Relaxed point defects in Ba2HoInSe5 (Cmc21)

Each is one defect in a periodic cell, named by the atoms that it adds and removes. Nearby atoms may have rearranged, and its site needn't be the most stable one. Unless it was free, the lattice is the bulk crystal's, which may come from another functional.

Ba in place of one Se atom (Ba13Ho6In6Se29, charge +4), loosely relaxed in r2SCAN+rVV10:
54
Lattice="-6.3834 -9.3845 0 6.3834 -9.3845 0 0 0 13.3181" pbc="T T T"
Ba 0 -16.499 0.01
Ba -2.06 -7.147 0.135
Ba 2.056 -7.144 0.143
Se 0.001 -13.244 0.258
Se -2.117 -3.898 0.306
Se 2.129 -3.897 0.302
Se 0.011 -0.927 1.725
Se -2.135 -10.252 1.8
Se 2.132 -10.262 1.781
Ho -2.104 -13.281 2.109
Ho 2.112 -13.287 2.109
Ho 0.007 -3.939 2.136
Se -4.238 -6.638 2.367
Se 4.234 -6.63 2.366
Se -0.005 -6.651 2.504
In 4.284 -10.371 3.226
In -4.284 -10.354 3.259
In 0.004 -10.283 3.294
Se 0.006 -12.867 4.1
Se -2.177 -3.553 4.087
Se 2.191 -3.549 4.09
Ba 0.001 -16.097 4.643
Ba -2.181 -6.926 4.882
Ba 2.175 -6.92 4.874
Se -4.377 -9.315 5.597
Se 0.002 -9.276 5.611
Se 4.35 -9.318 5.554
Ba 0.011 -2.649 6.295
Ba 2.13 -11.641 6.545
Ba -2.118 -11.638 6.553
Se 0.004 -5.665 7.011
Se -1.969 -15.071 7.148
Se 1.98 -15.057 7.15
Ba -0.089 -18.153 7.913
Se 2.115 -8.46 8.316
Se -2.106 -8.442 8.307
Ho -2.089 -5.353 8.829
Ho 2.099 -5.373 8.835
Se -4.329 -12.012 8.931
Se 4.36 -11.976 8.927
Ho 0.006 -14.458 8.979
Se 0.013 -11.848 9.056
In -0.004 -8.447 9.862
In -3.629 -8.309 10.289
In 3.588 -8.335 10.34
Se -2.122 -15.261 10.842
Se 2.137 -15.235 10.843
Se 0.001 -5.891 10.766
Ba 0.009 -2.602 11.53
Ba -2.15 -11.838 11.569
Ba 2.16 -11.845 11.58
Se 0.004 -9.454 12.168
Se -4.329 -9.511 12.292
Se 4.321 -9.525 12.337

Ba in place of one Se atom (Ba13Ho6In6Se29, charge +3, atomic moments summing to 0.5 μB), relaxed in r2SCAN+rVV10:
54
Lattice="-6.3834 -9.3845 0 6.3834 -9.3845 0 0 0 13.3181" pbc="T T T"
Ba 0.039 -16.48 0.014
Ba -2.091 -7.156 0.03
Se 0.005 -13.206 0.234
Ba 2.074 -7.136 0.184
Se -2.107 -3.869 0.302
Se 2.159 -3.883 0.3
Se 2.121 -10.295 1.744
Se 0.036 -0.953 1.723
Se -2.142 -10.244 1.813
Ho -2.068 -13.282 2.093
Ho 2.102 -13.323 2.087
Ho 0.019 -3.967 2.109
Se -4.228 -6.664 2.385
Se 4.283 -6.627 2.388
Se -0.024 -6.672 2.493
In 4.278 -10.432 3.167
In -4.279 -10.343 3.295
In 0.012 -10.306 3.286
Se 0.018 -12.889 4.096
Se -2.186 -3.605 4.05
Se 2.228 -3.576 4.063
Ba 0.028 -16.143 4.744
Ba -2.177 -6.986 4.916
Ba 2.187 -6.935 4.867
Se 4.308 -9.353 5.464
Se 0.025 -9.298 5.601
Se -4.42 -9.354 5.655
Ba 0.029 -2.757 6.173
Ba 2.131 -11.659 6.543
Ba -2.102 -11.631 6.587
Se 0.04 -5.71 7.02
Se 2.09 -14.952 7.109
Se -1.954 -15.123 7.191
Ba 5.999 -9.243 8.036
Se 2.127 -8.467 8.399
Se -2.152 -8.406 8.425
Ho 2.118 -5.353 8.839
Se -4.377 -11.998 8.892
Se 4.404 -11.994 8.902
Ho -2.063 -5.403 8.865
Ho 0.103 -14.585 8.991
Se 0.023 -11.941 9.047
In -0.052 -8.391 9.911
In -4.183 -8.137 10.036
In 3.6 -8.137 10.404
Se 0.072 -5.842 10.806
Se -2.125 -15.114 10.919
Se 2.256 -15.039 10.917
Ba 2.18 -11.774 11.536
Ba -2.147 -11.712 11.519
Ba 0.057 -2.543 11.584
Se -4.285 -9.41 12.219
Se 0.057 -9.426 12.202
Se 4.354 -9.467 12.309

Ba in place of one Se atom (Ba13Ho6In6Se29, charge +1, atomic moments summing to 0.6 μB), loosely relaxed in r2SCAN+rVV10:
54
Lattice="-6.3834 -9.3845 0 6.3834 -9.3845 0 0 0 13.3181" pbc="T T T"
Se 0 -13.201 0.241
Se -2.104 -3.843 0.295
Se 2.108 -3.843 0.296
Se -2.103 -10.28 1.727
Se 2.095 -10.285 1.716
Se 0.008 -0.956 1.69
Ho -2.108 -13.279 2.055
Ho 2.11 -13.282 2.054
Ho 0.003 -3.99 2.103
Se -4.204 -6.625 2.331
Se 4.198 -6.621 2.331
Se -0.008 -6.7 2.438
In -4.257 -10.453 3.146
In 4.256 -10.459 3.121
In 0 -10.298 3.267
Se 0.004 -12.889 4.087
Se -2.184 -3.601 4.082
Se 2.193 -3.601 4.086
Ba -0.001 -16.084 4.539
Ba -2.156 -6.946 4.901
Ba 2.149 -6.941 4.891
Se -4.249 -9.377 5.431
Se 4.237 -9.379 5.4
Se 0.003 -9.314 5.589
Ba 0.005 -2.714 6.357
Ba -2.109 -11.653 6.615
Ba 2.122 -11.657 6.614
Se 0.002 -5.731 7.044
Se -1.947 -15.095 7.13
Se 1.943 -15.095 7.133
Ba -0.042 -18.03 7.461
Se -2.222 -8.466 8.576
Se 2.238 -8.48 8.585
Se -4.331 -12.113 8.907
Se 4.352 -12.101 8.91
Ho -2.142 -5.508 8.905
Ho 2.146 -5.511 8.908
Ho -0.005 -14.605 9.128
Se 0.008 -11.95 9.057
In 0.003 -8.413 9.915
In -4.464 -8.258 10.144
In 4.463 -8.256 10.179
Se 0.001 -5.826 10.818
Se -2.205 -15.042 10.964
Se 2.201 -15.045 10.953
Ba -2.182 -11.703 11.492
Ba 2.192 -11.706 11.493
Ba 0.007 -2.385 11.513
Se 0.002 -9.445 12.229
Se -4.242 -9.424 12.407
Se 4.241 -9.43 12.431
Ba 0.001 -16.491 13.305
Ba -2.091 -7.135 13.273
Ba 2.085 -7.134 13.279

Ba in place of one In atom (Ba13Ho6In5Se30, charge -1), loosely relaxed in r2SCAN+rVV10:
54
Lattice="-6.3834 -9.3845 0 6.3834 -9.3845 0 0 0 13.3181" pbc="T T T"
Ba -0.002 -16.557 0.036
Se -2.089 -4.071 0.316
Se 2.085 -4.074 0.315
Se -0.002 -13.285 0.367
Se -2.529 -10.51 1.45
Se 2.53 -10.507 1.454
Se 0.002 -1.001 1.675
Ho -2.144 -13.356 2.211
Ho 2.142 -13.352 2.211
Ho 0 -3.992 2.164
Se -4.234 -6.709 2.442
Se -0.003 -6.736 2.444
Se 4.226 -6.712 2.443
Ba -0.002 -9.912 2.956
In -4.327 -10.4 3.217
In 4.328 -10.397 3.218
Se -0.001 -12.926 4.145
Se -2.094 -3.555 4.165
Se 2.095 -3.555 4.167
Ba -0.002 -16.214 4.911
Ba -2.124 -6.874 5.027
Ba 2.121 -6.875 5.027
Se -4.258 -9.302 5.484
Se 4.263 -9.302 5.487
Se 0.003 -9.184 5.899
Ba -2.093 -11.545 6.646
Ba 2.098 -11.545 6.648
Ba 0.001 -2.181 6.665
Se -2.129 -14.813 7.043
Se 2.129 -14.814 7.044
Se 0.001 -5.4 7.06
Se -0.002 -17.73 8.294
Se -2.166 -8.411 8.394
Se 2.165 -8.411 8.396
Ho -0.002 -14.758 8.878
Ho -2.132 -5.402 8.889
Ho 2.131 -5.403 8.889
Se -4.25 -12.063 9.083
Se 4.261 -12.063 9.085
Se 0.006 -12.039 9.123
In -0.001 -8.462 9.857
In -4.308 -8.364 9.855
In 4.307 -8.364 9.856
Se -2.105 -15.222 10.842
Se 2.105 -15.222 10.842
Se -0.001 -5.924 10.816
Ba -2.168 -11.884 11.611
Ba 2.171 -11.884 11.612
Ba 0.003 -2.54 11.585
Se -4.338 -9.46 12.104
Se 4.334 -9.461 12.103
Se -0.004 -9.505 12.18
Ba -2.172 -7.267 13.296
Ba 2.168 -7.269 13.298

Ho in place of one Se atom (Ba12Ho7In6Se29, charge +1), loosely relaxed in r2SCAN+rVV10:
54
Lattice="-6.3834 -9.3845 0 6.3834 -9.3845 0 0 0 13.3181" pbc="T T T"
Se 0.002 -13.204 0.324
Se -2.082 -3.856 0.352
Se 2.085 -3.848 0.358
Se -2.181 -10.239 1.84
Se 2.182 -10.24 1.829
Se 0.007 -0.87 1.799
Ho 2.148 -13.252 2.109
Ho -2.142 -13.248 2.114
Ho 0.003 -3.985 2.184
Se -4.145 -6.613 2.302
Se 4.141 -6.608 2.307
Se -0.01 -6.69 2.466
In -4.311 -10.38 3.339
In 4.313 -10.382 3.318
In 0.004 -10.293 3.265
Se 0.007 -12.87 4.13
Se -2.165 -3.53 4.188
Se 2.174 -3.534 4.191
Ba 0.004 -16.075 4.35
Ba -2.158 -6.949 4.947
Ba 2.154 -6.945 4.939
Se 0.007 -9.312 5.583
Se -4.411 -9.288 5.682
Se 4.414 -9.279 5.659
Ba 0.009 -2.577 6.602
Ba -2.113 -11.61 6.677
Ba 2.124 -11.621 6.681
Se -0.001 -5.66 7.03
Se -1.867 -15.142 7.119
Se 1.837 -15.149 7.125
Ho -0.028 -17.4 7.331
Se -2.098 -8.498 8.463
Se 2.138 -8.499 8.484
Ho -2.142 -5.61 8.93
Ho 2.133 -5.598 8.929
Se -4.248 -12.221 8.995
Se 4.265 -12.223 8.991
Se 0.006 -11.916 9.109
Ho -0.025 -14.552 9.225
In -4.544 -8.547 9.727
In 4.556 -8.442 9.805
In 0.011 -8.498 9.927
Se -0.004 -5.878 10.82
Se -2.184 -15.16 10.92
Se 2.145 -15.209 10.879
Ba 0.004 -2.436 11.519
Ba -2.196 -11.767 11.565
Ba 2.205 -11.78 11.556
Se -4.27 -9.42 12.17
Se 4.267 -9.417 12.195
Se 0.004 -9.493 12.261
Ba 0.003 -16.534 13.227
Ba -2.108 -7.171 13.218
Ba 2.099 -7.166 13.234

Ho in place of one Se atom (Ba12Ho7In6Se29, charge +3), loosely relaxed in r2SCAN+rVV10:
54
Lattice="-6.3834 -9.3845 0 6.3834 -9.3845 0 0 0 13.3181" pbc="T T T"
Se -0.001 -13.185 0.291
Se -2.088 -3.849 0.316
Se 2.092 -3.848 0.319
Se 2.176 -10.208 1.848
Se 0.005 -0.864 1.794
Se -2.181 -10.205 1.853
Ho -2.142 -13.22 2.085
Ho 2.145 -13.219 2.083
Ho 0.003 -3.969 2.153
Se -4.138 -6.581 2.289
Se 4.131 -6.581 2.294
Se -0.007 -6.678 2.454
In -4.319 -10.395 3.323
In 4.318 -10.397 3.308
In -0.001 -10.263 3.291
Se 0.006 -12.853 4.107
Se -2.168 -3.541 4.165
Se 2.176 -3.542 4.168
Ba -0.001 -16.034 4.297
Ba -2.162 -6.957 4.887
Ba 2.154 -6.955 4.882
Se 0 -9.298 5.626
Se -4.436 -9.283 5.673
Se 4.427 -9.281 5.655
Ba 0.004 -2.641 6.54
Ba -2.114 -11.646 6.618
Ba 2.123 -11.644 6.626
Se -0.001 -5.745 7.036
Se -1.843 -15.207 7.143
Ho -0.02 -17.409 7.194
Se 1.835 -15.224 7.158
Se 2.255 -8.562 8.539
Se -2.254 -8.547 8.541
Ho -2.103 -5.582 8.905
Ho 2.111 -5.586 8.907
Se -4.244 -12.24 8.957
Se 4.262 -12.228 8.963
Se 0.006 -11.889 9.072
Ho -0.009 -14.516 9.196
In 0.001 -8.536 9.939
In 4.502 -8.369 9.994
In -4.486 -8.343 10.002
Se 0.001 -5.923 10.799
Se -2.157 -15.203 10.906
Se 2.151 -15.187 10.903
Ba -2.193 -11.759 11.54
Ba 2.201 -11.756 11.544
Ba 0.006 -2.518 11.48
Se -4.336 -9.452 12.256
Se -0.002 -9.501 12.272
Se 4.339 -9.454 12.26
Ba -0.002 -16.486 13.304
Ba -2.085 -7.161 13.266
Ba 2.085 -7.165 13.268

Ho in place of one Se atom (Ba12Ho7In6Se29, charge +5), loosely relaxed in r2SCAN+rVV10:
54
Lattice="-6.3834 -9.3845 0 6.3834 -9.3845 0 0 0 13.3181" pbc="T T T"
Ba -0.026 -16.749 0.01
Se -2.062 -3.993 0.349
Se 2.069 -4.006 0.321
Se 0.006 -13.472 0.593
Ho -0.019 -10.86 0.762
Se -0.018 -1.051 1.693
Se 2.161 -10.435 2.121
Ho 2.444 -13.586 2.186
Ho -2.466 -13.507 2.226
Ho 0.043 -3.997 2.252
Se -2.018 -10.536 2.396
Se -0.024 -6.893 2.424
Se -4.224 -6.904 2.48
Se 4.237 -6.767 2.487
In -4.456 -9.913 3.283
In 4.485 -10.387 3.452
In 0.126 -9.285 3.464
Se -2.109 -3.595 4.191
Se 2.043 -3.5 4.162
Ba -0.033 -16.325 5.056
Ba -2.171 -6.896 5.141
Ba 2.193 -6.796 5.1
Se -4.31 -9.289 5.68
Se 4.263 -9.307 5.664
Se 0.039 -9.291 5.894
Ba -2.187 -11.58 6.7
Ba 0.012 -2.293 6.696
Ba 2.197 -11.591 6.774
Se -2.078 -14.794 7.024
Se 2.084 -14.806 7.011
Se -0.002 -5.548 7.119
Se -2.246 -8.483 8.393
Se 2.258 -8.466 8.383
Se 0.01 -17.899 8.493
Ho 0.005 -14.872 8.889
Ho -2.173 -5.483 8.889
Ho 2.17 -5.478 8.892
Se -4.29 -12.131 9.053
Se -0.001 -12.129 9.061
Se 4.319 -12.143 9.073
In 0.009 -8.276 9.594
In -4.287 -8.506 10.026
In 4.292 -8.498 10.01
Se -2.104 -15.318 10.884
Se 2.108 -15.321 10.889
Se 0.004 -5.944 10.854
Ba -2.231 -12.053 11.333
Ba 2.235 -12.045 11.342
Ba 0.012 -2.505 11.523
Se -0.007 -9.535 11.884
Se -4.171 -9.607 12.309
Se 4.184 -9.611 12.278
Ba -2.146 -7.225 13.173
Ba 2.17 -7.239 13.226

Ho in place of one Se atom (Ba12Ho7In6Se29, charge -1), loosely relaxed in r2SCAN+rVV10:
54
Lattice="-6.3834 -9.3845 0 6.3834 -9.3845 0 0 0 13.3181" pbc="T T T"
Se 0.028 -13.312 0.316
Se 2.107 -3.914 0.341
Se -2.051 -3.894 0.377
Se -2.025 -10.409 1.542
Se 2.193 -10.269 1.773
Se 0.046 -0.944 1.793
Ho 2.162 -13.263 2.105
Ho -2.155 -13.237 2.158
Ho 0.072 -3.913 2.244
Se -4.118 -6.608 2.266
Se 4.19 -6.64 2.326
Se -0.026 -6.666 2.474
In -0.029 -10.326 3.132
In 4.341 -10.404 3.239
In -4.093 -9.893 3.418
Se 0.028 -12.909 4.112
Se -2.176 -3.541 4.202
Se 2.194 -3.469 4.195
Ba 0.091 -16.194 4.365
Ba 2.121 -6.866 4.904
Ba -2.241 -7.046 5.015
Se -0.031 -9.346 5.468
Se 4.292 -9.277 5.576
Se -4.619 -9.274 6.405
Ba 2.078 -11.608 6.638
Ba -0.02 -2.547 6.593
Ba -2.198 -11.569 6.661
Se -0.013 -5.666 7.043
Se -1.881 -15.001 7.079
Se 1.881 -15.003 7.107
Ho -0.293 -17.34 7.381
Se 2.073 -8.499 8.396
Se -2.187 -8.44 8.516
Ho -2.115 -5.573 8.934
Ho 2.204 -5.614 8.94
Se -4.255 -12.275 9.049
Se 4.232 -12.176 9.027
Se 0.002 -11.876 9.111
Ho 0.086 -14.534 9.229
In 4.475 -9.021 9.672
In -4.703 -8.236 9.733
In -0.015 -8.468 9.881
Se -2.078 -15.29 10.833
Se 0.037 -5.864 10.831
Se 2.251 -15.065 10.958
Ba -2.164 -11.803 11.593
Ba 2.184 -11.81 11.628
Ba 0.034 -2.466 11.587
Se -4.261 -9.393 12.058
Se 0.049 -9.472 12.198
Se 4.249 -9.483 12.194
Ba 0.002 -16.597 13.212
Ba -2.071 -7.206 13.225
Ba 2.132 -7.178 13.239

Ho in place of one Se atom (Ba12Ho7In6Se29, charge -3), loosely relaxed in r2SCAN+rVV10:
54
Lattice="-6.3834 -9.3845 0 6.3834 -9.3845 0 0 0 13.3181" pbc="T T T"
Ba -2.155 -7.132 0.002
Ba -0.101 -17.337 0.146
Ba 2.029 -7.171 0.06
Se -1.928 -3.944 0.394
Se 2.079 -3.981 0.472
Se 1.436 -11.706 0.762
Ho -0.197 -13.75 1.084
Se -1.743 -11.222 1.441
Se 1.793 -15.643 2.084
Se 0.022 -0.991 2.093
Se 4.306 -6.558 2.344
Ho 0.008 -3.804 2.366
In 0.449 -9.634 2.472
Se -0.137 -6.581 2.48
Ho 2.681 -13.161 2.59
In -3.779 -9.409 2.588
Ho -2.698 -13.307 2.824
In 3.832 -10.192 3.143
Se -0.019 -13.129 4.023
Se -1.898 -3.592 4.529
Se 1.837 -3.681 4.596
Ba 0.007 -16.32 4.976
Ba 2.065 -7.092 4.986
Ba -2.142 -7.01 4.957
Se -0.083 -9.482 5.179
Se -4.232 -9.333 5.326
Se 4.295 -9.242 5.612
Ba -2.156 -11.565 6.524
Ba 2.105 -11.534 6.52
Ba 0.029 -1.994 6.69
Se -0.006 -5.536 6.971
Se -2.081 -14.853 7.099
Se 2.083 -14.825 7.058
Se 2.017 -8.536 8.229
Se -2.185 -8.477 8.269
Se -0.112 -17.71 8.607
Ho 2.045 -5.509 8.742
Ho -2.088 -5.427 8.767
Se -0.052 -12.047 8.918
Ho 0.031 -14.82 8.995
Se 4.341 -12.113 8.985
Se -4.231 -12.164 9.092
In -0.029 -8.386 9.73
In -4.254 -8.369 9.848
In 3.959 -7.625 10.086
Se -3.951 -5.877 10.796
Se 0.061 -5.849 10.778
Ba 2.144 -11.894 11.192
Ba -2.125 -11.76 11.467
Ba -0.014 -2.515 11.599
Se -0.762 -14.564 11.869
Se 4.034 -9.463 12.004
Se -0.041 -9.394 12.034
Se -4.172 -9.511 12.129

Ho in place of one Se atom (Ba12Ho7In6Se29, charge +2, atomic moments summing to 0.7 μB), loosely relaxed in r2SCAN+rVV10:
54
Lattice="-6.3834 -9.3845 0 6.3834 -9.3845 0 0 0 13.3181" pbc="T T T"
Se 0 -13.197 0.309
Se -2.087 -3.856 0.336
Se 2.089 -3.852 0.338
Se -2.181 -10.226 1.842
Se 2.18 -10.228 1.839
Se 0.006 -0.868 1.801
Ho -2.143 -13.24 2.102
Ho 2.147 -13.241 2.099
Ho 0.003 -3.984 2.169
Se -4.139 -6.605 2.299
Se 4.133 -6.602 2.303
Se -0.007 -6.69 2.457
In -4.314 -10.387 3.332
In 4.315 -10.386 3.319
In 0 -10.279 3.275
Se 0.006 -12.862 4.121
Se -2.165 -3.533 4.179
Se 2.172 -3.537 4.183
Ba 0.001 -16.061 4.317
Ba -2.155 -6.953 4.918
Ba 2.15 -6.951 4.912
Se 0.003 -9.308 5.603
Se -4.424 -9.284 5.679
Se 4.423 -9.277 5.664
Ba -2.113 -11.631 6.648
Ba 0.004 -2.608 6.58
Ba 2.123 -11.627 6.657
Se 0 -5.701 7.037
Se -1.848 -15.161 7.126
Se 1.837 -15.172 7.133
Ho -0.017 -17.393 7.274
Se -2.174 -8.518 8.503
Se 2.182 -8.528 8.503
Ho -2.127 -5.591 8.916
Ho 2.127 -5.589 8.917
Se -4.245 -12.225 8.98
Se 4.261 -12.223 8.982
Se 0.006 -11.886 9.094
Ho -0.011 -14.513 9.208
In 0.003 -8.52 9.937
In -4.527 -8.429 9.863
In 4.53 -8.423 9.88
Se 0 -5.903 10.807
Se -2.158 -15.199 10.901
Se 2.146 -15.201 10.887
Ba 0.004 -2.484 11.505
Ba -2.194 -11.767 11.557
Ba 2.202 -11.769 11.556
Se -4.302 -9.434 12.202
Se 4.302 -9.436 12.213
Se 0 -9.499 12.271
Ba -2.098 -7.168 13.241
Ba 2.095 -7.169 13.247
Ba 0 -16.512 13.27

Ho in place of one Se atom (Ba12Ho7In6Se29, charge +4, atomic moments summing to 0.7 μB), loosely relaxed in r2SCAN+rVV10:
54
Lattice="-6.3834 -9.3845 0 6.3834 -9.3845 0 0 0 13.3181" pbc="T T T"
Ba 0.001 -16.701 0.067
Se -2.007 -4.07 0.283
Se 2.042 -4.041 0.3
Se -0.005 -13.401 0.63
Ho 0.011 -10.773 0.89
Se 0.005 -1.056 1.729
Se 2.431 -10.463 1.85
Se -2.327 -10.43 2.03
Ho 2.493 -13.454 2.147
Ho -2.471 -13.44 2.178
Ho 0.009 -4.037 2.227
Se 0.002 -6.856 2.476
Se -4.241 -6.711 2.486
Se 4.232 -6.704 2.492
In -4.486 -10.397 3.444
In 4.47 -10.409 3.431
In 0.049 -9.404 3.419
Se -2.071 -3.602 4.212
Se 2.061 -3.597 4.225
Ba -0.003 -16.349 5.004
Ba -2.187 -6.903 5.087
Ba 2.185 -6.874 5.102
Se -4.3 -9.324 5.674
Se 4.282 -9.324 5.652
Se 0.008 -9.312 5.876
Ba -0.002 -2.288 6.748
Ba -2.184 -11.571 6.779
Ba 2.194 -11.577 6.791
Se -2.077 -14.799 7.019
Se 2.086 -14.803 7.012
Se -0.004 -5.548 7.117
Se 0.008 -17.862 8.447
Se -2.239 -8.47 8.398
Se 2.247 -8.465 8.39
Ho 0.007 -14.857 8.892
Ho -2.174 -5.478 8.897
Ho 2.167 -5.477 8.897
Se -4.288 -12.137 9.091
Se 0.01 -12.117 9.103
Se 4.305 -12.138 9.097
In 0.006 -8.289 9.632
In -4.304 -8.467 10.005
In 4.314 -8.458 9.988
Se -2.102 -15.293 10.886
Se 2.106 -15.3 10.895
Se 0.001 -5.951 10.856
Ba -2.225 -12.019 11.398
Ba 2.247 -12.014 11.406
Ba 0.009 -2.493 11.535
Se 0 -9.533 11.929
Se 4.236 -9.568 12.245
Se -4.219 -9.58 12.266
Ba -2.165 -7.278 13.271
Ba 2.174 -7.26 13.261

Ho in place of one Se atom (Ba12Ho7In6Se29, charge -2, atomic moments summing to 0.7 μB), loosely relaxed in r2SCAN+rVV10:
54
Lattice="-6.3834 -9.3845 0 6.3834 -9.3845 0 0 0 13.3181" pbc="T T T"
Ba -0.059 -17.362 0.179
Se -1.929 -3.999 0.403
Se 2.106 -3.92 0.499
Se 1.35 -11.668 0.733
Ho -0.22 -13.804 1.073
Se -1.808 -11.076 1.492
Se -0.076 -1.098 2.045
Se 1.794 -15.572 2.099
Se -0.029 -6.793 2.403
Se 4.325 -6.495 2.362
Ho 0.006 -3.928 2.359
Ho 2.683 -13.083 2.558
In -3.945 -9.415 2.587
In 0.381 -9.919 2.75
Ho -2.7 -13.236 2.843
In 3.85 -10.198 3.199
Se 0.005 -13.013 3.987
Se -1.889 -3.608 4.509
Se 1.812 -3.692 4.584
Ba -2.147 -6.975 4.931
Ba 0.013 -16.266 5.001
Ba 2.085 -7.062 5.01
Se -0.094 -9.427 5.316
Se -4.234 -9.318 5.296
Se 4.319 -9.236 5.598
Ba -2.178 -11.567 6.568
Ba 2.123 -11.547 6.562
Ba 0.049 -1.998 6.697
Se -0.017 -5.52 6.958
Se -2.085 -14.838 7.084
Se 2.096 -14.817 7.058
Se 2.017 -8.535 8.215
Se -2.188 -8.463 8.25
Se -0.093 -17.709 8.56
Ho 2.04 -5.515 8.732
Ho -2.083 -5.428 8.771
Se -0.053 -12.059 8.925
Ho 0.027 -14.826 8.995
Se 4.362 -12.113 8.965
Se -4.22 -12.177 9.105
In -0.031 -8.369 9.708
In -4.254 -8.358 9.831
In 3.99 -7.654 10.031
Se -3.968 -5.871 10.796
Se 0.065 -5.834 10.776
Ba 2.169 -11.873 11.163
Ba -2.086 -11.748 11.474
Ba -0.014 -2.512 11.59
Se -0.825 -14.617 11.889
Se 0.008 -9.372 12.01
Se 4.07 -9.444 11.989
Se -4.175 -9.526 12.095
Ba 2.126 -7.081 13.247
Ba -2.155 -7.188 13.299

In in place of one Se atom (Ba12Ho6In7Se29, charge +1), loosely relaxed in r2SCAN+rVV10:
54
Lattice="-6.3834 -9.3845 0 6.3834 -9.3845 0 0 0 13.3181" pbc="T T T"
Se -2.139 -3.932 0.346
Se -0.001 -13.296 0.37
Se 2.095 -3.909 0.377
Se 2.169 -10.335 1.734
Se -0.055 -0.936 1.746
Se -2.169 -10.302 1.809
Ho 2.123 -13.351 2.181
Ho -2.154 -13.32 2.191
Ho -0.019 -3.979 2.192
Se -4.275 -6.712 2.379
Se -0.028 -6.697 2.415
Se 4.185 -6.668 2.363
In 0.023 -10.33 3.22
In -4.346 -10.316 3.285
In 4.243 -10.35 3.303
Se 0.006 -12.88 4.157
Se -2.176 -3.543 4.19
Se 2.105 -3.481 4.174
Ba -0.106 -16.185 4.711
Ba -2.176 -6.926 4.884
Ba 2.101 -6.884 4.919
Se 0.002 -9.283 5.512
Se 4.294 -9.282 5.605
Se -4.421 -9.253 5.652
Ba 2.105 -11.583 6.644
Ba -2.149 -11.507 6.613
Ba -0.056 -2.38 6.601
Se -2.157 -14.755 7.001
Se -0.086 -5.541 7.012
Se 1.865 -15.141 7.104
In 0.65 -17.452 8.113
Se 2.221 -8.331 8.315
Se -1.862 -8.51 8.43
Ho 2.062 -5.413 8.826
Ho -2.186 -5.582 8.947
Ho -0.199 -14.496 8.981
Se 4.218 -12.232 9.019
Se -4.251 -12.015 9.09
Se 0.002 -11.858 9.093
In 4.514 -8.128 9.603
In -3.972 -9.151 9.832
In 0.211 -8.466 9.946
Se 1.944 -15.44 10.69
Se -2.252 -15.101 10.825
Se -0.019 -5.875 10.819
Ba 2.177 -11.88 11.566
Ba -0.033 -2.503 11.583
Ba -2.103 -11.872 11.693
Se 4.302 -9.369 11.867
Se 0.049 -9.488 12.245
Se -4.225 -9.555 12.314
Ba -0.017 -16.571 13.226
Ba -2.137 -7.192 13.264
Ba 2.138 -7.18 13.271

In in place of one Se atom (Ba12Ho6In7Se29, charge +3), loosely relaxed in r2SCAN+rVV10:
54
Lattice="-6.3834 -9.3845 0 6.3834 -9.3845 0 0 0 13.3181" pbc="T T T"
Se -2.149 -3.945 0.349
Se 2.163 -3.944 0.344
In 0.011 -12.058 0.775
Se -2.132 -10.376 1.704
Se 2.148 -10.377 1.704
Se 0.008 -1.07 1.66
Ho 0.013 -4.05 2.134
Ho -2.427 -13.443 2.423
Ho 2.442 -13.448 2.423
Se -0.003 -6.883 2.401
Se -4.235 -6.728 2.384
Se 4.24 -6.727 2.372
In 0.005 -9.643 3.114
In -4.328 -10.385 3.247
In 4.342 -10.386 3.25
Se 0.008 -12.84 3.737
Se -1.969 -3.574 4.212
Se 1.985 -3.573 4.214
Ba 0.002 -16.231 4.88
Ba -2.134 -6.943 5.014
Ba 2.142 -6.939 5.011
Se -4.271 -9.311 5.5
Se 4.281 -9.311 5.502
Se 0.008 -9.331 5.59
Ba -2.138 -11.602 6.625
Ba 2.153 -11.603 6.628
Ba 0.008 -2.201 6.691
Se -2.123 -14.845 6.986
Se 2.132 -14.844 6.985
Se 0.005 -5.498 7.024
Se 0.007 -17.793 8.345
Se -2.152 -8.486 8.408
Se 2.159 -8.488 8.411
Ho 0.003 -14.805 8.818
Ho -2.119 -5.476 8.84
Ho 2.127 -5.476 8.841
Se -4.28 -12.129 9.025
Se 0.008 -12.057 9.025
Se 4.305 -12.129 9.027
In 0.002 -8.519 9.877
In -4.296 -8.399 9.896
In 4.308 -8.399 9.893
Se -2.088 -15.233 10.834
Se 2.095 -15.232 10.835
Se 0.003 -5.983 10.821
Ba 2.253 -11.869 11.348
Ba -2.238 -11.876 11.351
Ba 0.009 -2.542 11.529
Se 0.003 -9.603 12.229
Se -4.28 -9.508 12.163
Se 4.292 -9.505 12.162
Ba -2.153 -7.226 13.214
Ba 2.157 -7.224 13.215
Ba 0.007 -16.651 13.285

In in place of one Se atom (Ba12Ho6In7Se29, charge -1), loosely relaxed in r2SCAN+rVV10:
54
Lattice="-6.3834 -9.3845 0 6.3834 -9.3845 0 0 0 13.3181" pbc="T T T"
Se 0.002 -13.295 0.315
Se -2.108 -3.902 0.344
Se 2.109 -3.895 0.35
Se -2.061 -10.357 1.669
Se 2.1 -10.354 1.66
Se -0.01 -0.981 1.712
Ho 2.123 -13.353 2.142
Ho -2.122 -13.344 2.149
Ho 0.003 -3.981 2.184
Se -4.252 -6.694 2.395
Se 4.228 -6.689 2.39
Se -0.009 -6.704 2.454
In 0.018 -10.371 3.214
In 4.218 -10.355 3.186
In -4.217 -10.342 3.158
Se 0.008 -12.925 4.144
Se -2.175 -3.561 4.132
Se 2.169 -3.544 4.127
Ba -0.026 -16.246 4.81
Ba -2.163 -6.934 4.954
Ba 2.141 -6.921 4.96
Se -4.324 -9.335 5.477
Se 0.005 -9.325 5.511
Se 4.295 -9.341 5.496
Ba -0.004 -2.413 6.449
Ba -2.147 -11.564 6.659
Ba 2.136 -11.607 6.653
Se -0.02 -5.542 7.02
Se 1.995 -14.999 7.109
Se -2.069 -14.876 7.067
In 0.101 -18.116 7.948
Se 2.139 -8.365 8.425
Se -2.07 -8.405 8.459
Ho -2.148 -5.48 8.911
Ho 2.119 -5.433 8.887
Ho -0.045 -14.725 9.038
Se -4.303 -12.058 9.028
Se 4.303 -12.095 9.007
Se 0.005 -12.036 9.082
In -4.353 -8.42 9.93
In 0.042 -8.373 9.898
In 4.431 -8.255 9.851
Se -0.008 -5.81 10.844
Se -2.216 -15.069 10.913
Se 2.155 -15.138 10.906
Ba -2.154 -11.788 11.571
Ba 2.172 -11.814 11.554
Ba 0.001 -2.393 11.574
Se 0.014 -9.452 12.183
Se 4.216 -9.402 12.185
Se -4.21 -9.439 12.319
Ba -0.006 -16.568 13.265
Ba -2.111 -7.17 13.292
Ba 2.113 -7.166 13.289
